Relaxed point defects in FeAsSe (P21/c)

Each is one defect in a periodic cell, named by the atoms that it adds and removes. Nearby atoms may have rearranged, and its site needn't be the most stable one. Unless it was free, the lattice is the bulk crystal's, which may come from another functional.

Co in place of one Fe atom (As24CoFe23Se24, charge +1, atomic moments summing to 2.1 μB), relaxed in r2SCAN:
72
Lattice="1.1326 0 10.9486 8.3146 -5.8549 -5.456 8.3146 5.8549 -5.456" pbc="T T T"
As 15.367 -0.812 -10.049
Se 13.712 0.733 -8.937
Fe 13.396 -0.017 -6.626
As 15.512 0.832 -6.359
Se 12.496 2.187 -6.181
Se 10.059 -2.191 -4.722
Se 10.062 3.663 -4.714
As 7.019 -0.836 -4.546
As 12.937 -0.834 -4.542
Fe 9.149 0.011 -4.291
Fe 15.126 0.019 -4.199
Fe 6.298 -2.925 -3.893
Fe 12.215 -2.913 -3.876
Fe 12.215 2.942 -3.875
Fe 6.306 2.957 -3.903
As 8.43 -3.747 -3.628
As 8.418 2.094 -3.635
Se 5.391 0.743 -3.453
Se 11.309 0.737 -3.441
Se 14.661 -0.769 -1.965
Se 8.844 -0.741 -1.993
Se 8.857 5.11 -1.942
As 5.816 -2.096 -1.811
As 11.726 -2.096 -1.794
As 5.82 3.762 -1.814
As 11.738 3.761 -1.793
Fe 7.946 2.917 -1.555
Fe 7.944 -2.95 -1.548
Fe 16.816 -0.015 -1.3
Fe 5.086 -0.015 -1.154
Fe 10.994 -0.015 -1.142
As 7.215 0.835 -0.903
As 13.104 0.855 -0.883
Se 10.11 -3.664 -0.715
Se 4.178 2.18 -0.726
Se 10.1 2.182 -0.715
Se 7.661 -2.177 0.746
Se 13.58 -2.186 0.765
Se 7.669 3.658 0.759
As 4.632 -0.837 0.925
As 10.543 -0.83 0.937
Fe 6.757 0.017 1.178
Fe 12.673 0.014 1.192
Co 0.889 0.012 1.263
Fe 9.822 -2.91 1.584
Fe 9.824 2.932 1.584
As 11.948 -3.76 1.85
As 6.031 -3.743 1.845
As 6.024 2.093 1.833
As 11.947 2.092 1.849
Se 8.967 -5.082 1.946
Se 3.035 0.748 2.032
Se 8.915 0.737 2.026
Se 6.456 -0.736 3.479
Se 12.367 -0.746 3.487
As 9.324 3.749 3.644
As 9.34 -2.093 3.668
Fe 11.454 -2.958 3.937
Fe 5.545 -2.933 3.916
Fe 5.537 2.91 3.913
Fe 11.464 2.922 3.929
Fe 2.704 -0.015 4.316
Fe 8.615 -0.016 4.324
As 4.831 0.83 4.574
As 10.741 0.836 4.578
Se 7.69 -3.663 4.73
Se 7.705 2.184 4.751
Se 5.27 -2.183 6.224
As 2.258 -0.856 6.383
Fe 4.365 0.017 6.654
Se 4.048 -0.733 8.961
As 2.369 0.805 10.041

Co in place of one Fe atom (As24CoFe23Se24, charge -1), relaxed in r2SCAN:
72
Lattice="1.1326 0 10.9486 8.3146 -5.8549 -5.456 8.3146 5.8549 -5.456" pbc="T T T"
As 15.427 -0.798 -10.091
Se 13.73 0.712 -8.937
Fe 13.401 -0.025 -6.633
As 15.525 0.827 -6.371
Se 12.493 2.18 -6.189
Se 10.059 -2.207 -4.717
Se 10.066 3.669 -4.705
As 12.929 -0.845 -4.553
As 7.023 -0.85 -4.549
Fe 9.148 0.007 -4.292
Fe 15.037 0.01 -4.315
Fe 6.299 -2.933 -3.897
Fe 12.221 -2.922 -3.876
Fe 12.209 2.938 -3.879
Fe 6.319 2.955 -3.906
As 8.435 -3.774 -3.62
As 8.422 2.091 -3.636
Se 5.394 0.739 -3.457
Se 11.302 0.731 -3.448
Se 14.713 -0.75 -2.023
Se 8.85 -0.749 -1.994
Se 8.876 5.096 -1.921
As 5.822 -2.105 -1.82
As 11.741 -2.103 -1.795
As 5.827 3.757 -1.828
As 11.751 3.75 -1.788
Fe 7.951 -2.952 -1.553
Fe 7.951 2.904 -1.55
Fe 16.823 -0.025 -1.308
Fe 5.092 -0.029 -1.154
Fe 10.999 -0.026 -1.145
As 7.216 0.828 -0.904
As 13.13 0.821 -0.905
Se 10.115 -3.678 -0.709
Se 4.176 2.169 -0.727
Se 10.105 2.175 -0.712
Se 7.662 -2.192 0.742
Se 7.655 3.66 0.742
Se 13.598 -2.186 0.758
As 4.64 -0.841 0.93
As 10.554 -0.846 0.936
Fe 6.767 0.008 1.176
Fe 12.68 0.011 1.184
Co 0.942 0.003 1.347
Fe 9.82 -2.922 1.58
Fe 9.824 2.927 1.579
As 6.014 -3.769 1.819
As 6.03 2.086 1.829
As 11.946 2.086 1.849
As 11.939 -3.775 1.863
Se 8.884 -5.118 1.953
Se 8.92 0.731 2.026
Se 3.066 0.737 2.054
Se 6.466 -0.751 3.479
Se 12.374 -0.756 3.485
As 9.33 3.779 3.64
As 9.343 -2.113 3.669
Fe 5.552 -2.952 3.905
Fe 11.455 -2.973 3.948
Fe 5.545 2.903 3.908
Fe 11.469 2.914 3.928
Fe 2.726 -0.028 4.339
Fe 8.62 -0.028 4.324
As 4.839 0.827 4.584
As 10.742 0.83 4.576
Se 7.702 -3.704 4.721
Se 7.715 2.189 4.746
Se 5.275 -2.198 6.218
As 2.236 -0.843 6.399
Fe 4.365 0.009 6.665
Se 4.043 -0.729 8.98
As 2.317 0.78 10.092

Co in place of one Fe atom (As24CoFe23Se24, atomic moments summing to 1 μB), relaxed in r2SCAN:
72
Lattice="1.1326 0 10.9486 8.3146 -5.8549 -5.456 8.3146 5.8549 -5.456" pbc="T T T"
As 15.356 -0.817 -10.049
Se 13.713 0.732 -8.921
Fe 13.399 -0.017 -6.625
As 15.523 0.836 -6.368
Se 12.496 2.185 -6.181
Se 10.057 -2.191 -4.721
Se 10.062 3.664 -4.719
As 7.017 -0.835 -4.544
As 12.931 -0.834 -4.544
Fe 9.146 0.015 -4.291
Fe 15.05 0.018 -4.3
Fe 6.293 -2.917 -3.891
Fe 12.214 -2.912 -3.876
Fe 12.207 2.945 -3.876
Fe 6.305 2.954 -3.896
As 8.424 -3.744 -3.631
As 8.419 2.095 -3.635
Se 5.387 0.745 -3.453
Se 11.304 0.738 -3.443
Se 8.849 -0.739 -1.992
Se 14.727 -0.744 -2.008
Se 8.857 5.108 -1.953
As 5.819 -2.095 -1.811
As 11.737 -2.095 -1.796
As 5.82 3.761 -1.815
As 11.741 3.761 -1.791
Fe 7.949 -2.944 -1.556
Fe 7.947 2.914 -1.555
Fe 5.09 -0.018 -1.153
Fe 16.881 -0.012 -1.213
Fe 11.003 -0.017 -1.143
As 7.217 0.835 -0.902
As 13.131 0.834 -0.898
Se 10.106 -3.668 -0.708
Se 4.18 2.181 -0.723
Se 10.104 2.184 -0.71
Se 7.657 -2.183 0.744
Se 7.653 3.669 0.744
Se 13.585 -2.183 0.758
As 4.631 -0.834 0.929
As 10.546 -0.835 0.937
Fe 6.758 0.016 1.177
Fe 12.677 0.016 1.186
Co 0.886 0.014 1.263
Fe 9.815 -2.911 1.588
Fe 9.815 2.939 1.588
As 6.017 -3.76 1.825
As 6.025 2.094 1.831
As 11.942 2.092 1.845
As 11.938 -3.762 1.852
Se 8.893 -5.109 1.98
Se 3.036 0.748 2.039
Se 8.913 0.738 2.028
Se 6.458 -0.739 3.478
Se 12.373 -0.746 3.485
As 9.341 -2.098 3.671
As 9.339 3.763 3.661
Fe 11.461 -2.958 3.939
Fe 5.549 -2.941 3.908
Fe 5.544 2.908 3.91
Fe 11.472 2.915 3.927
Fe 2.703 -0.017 4.328
Fe 8.615 -0.018 4.326
As 4.828 0.832 4.576
As 10.742 0.833 4.576
Se 7.701 -3.672 4.746
Se 7.709 2.188 4.753
Se 5.265 -2.186 6.217
As 2.232 -0.836 6.4
Fe 4.359 0.017 6.66
Se 4.055 -0.733 8.967
As 2.375 0.81 10.046

Co in place of one Fe atom (As24CoFe23Se24, charge +2, atomic moments summing to 1.1 μB), loosely relaxed in r2SCAN:
72
Lattice="1.1326 0 10.9486 8.3146 -5.8549 -5.456 8.3146 5.8549 -5.456" pbc="T T T"
As 15.31 -0.836 -10.021
Se 13.711 0.743 -8.907
Fe 13.402 -0.02 -6.618
As 15.524 0.838 -6.365
Se 12.499 2.179 -6.189
Se 10.062 -2.187 -4.735
Se 10.062 3.661 -4.727
As 7.03 -0.829 -4.551
As 12.941 -0.835 -4.539
Fe 9.153 0.013 -4.292
Fe 15.069 0.02 -4.283
Fe 6.302 -2.916 -3.904
Fe 12.212 -2.921 -3.889
Fe 6.297 2.941 -3.906
Fe 12.214 2.94 -3.885
As 8.432 -3.729 -3.632
As 8.416 2.093 -3.642
Se 5.382 0.741 -3.484
Se 11.32 0.739 -3.445
Se 8.855 -0.74 -1.976
Se 14.764 -0.739 -1.992
Se 8.83 5.11 -1.998
As 5.819 -2.1 -1.813
As 11.732 -2.096 -1.809
As 5.813 3.757 -1.821
As 11.726 3.755 -1.805
Fe 7.95 -2.939 -1.555
Fe 7.942 2.911 -1.562
Fe 5.083 -0.016 -1.171
Fe 11.016 -0.018 -1.153
Fe 16.929 -0.018 -1.132
As 7.207 0.828 -0.911
As 13.144 0.836 -0.898
Se 10.102 -3.674 -0.721
Se 4.186 2.187 -0.734
Se 10.108 2.187 -0.731
Se 7.661 3.678 0.736
Se 7.674 -2.191 0.759
Se 13.58 -2.179 0.756
As 10.578 -0.853 0.92
As 4.636 -0.838 0.912
Co 0.85 0.021 1.174
Fe 12.69 0.018 1.182
Fe 6.827 0.023 1.27
Fe 9.826 -2.921 1.574
Fe 9.82 2.937 1.579
As 6.025 -3.76 1.83
As 11.948 -3.758 1.839
As 6.038 2.118 1.848
As 11.954 2.096 1.837
Se 8.912 -5.115 2.011
Se 3.007 0.748 2.007
Se 8.993 0.77 1.971
Se 6.373 -0.768 3.518
Se 12.372 -0.74 3.477
As 9.328 -2.116 3.639
As 9.34 3.756 3.66
Fe 5.546 -2.935 3.91
Fe 11.461 -2.946 3.926
Fe 5.542 2.922 3.915
Fe 11.468 2.918 3.921
Fe 8.538 -0.023 4.216
Fe 2.671 -0.02 4.294
As 10.738 0.828 4.566
As 4.79 0.854 4.568
Se 7.693 2.191 4.731
Se 7.704 -3.675 4.751
Se 5.26 -2.187 6.222
As 2.223 -0.836 6.385
Fe 4.35 0.019 6.641
Se 4.053 -0.745 8.941
As 2.412 0.832 9.992
